Relaxed crystal structures

UWO5 (P2221), relaxed in r2SCAN:
{"group": "P222_1", "cell": {"a": 4.129, "b": 6.418, "c": 7.475}, "sites": [["U", "2c", 0, 0.4558, 0.25], ["W", "2a", 0.915, 0, 0], ["O", "2a", 0.4951, 0, 0], ["O", "2c", 0, 0.057, 0.25], ["O", "2d", 0.5, 0.4474, 0.25], ["O", "4e", 0.0031, 0.291, 0.5389]]}

UWO5 (Pcca), relaxed in r2SCAN:
{"group": "Pcca", "cell": {"a": 7.472, "b": 4.13, "c": 12.841}, "sites": [["U", "4d", 0.25, 0, 0.4779], ["W", "4c", 0, 0.914, 0.25], ["O", "4c", 0, 0.4944, 0.25], ["O", "4d", 0.25, 0, 0.2785], ["O", "4e", 0.25, 0.5, 0.4737], ["O", "8f", 0.5389, 0.0046, 0.3955]]}
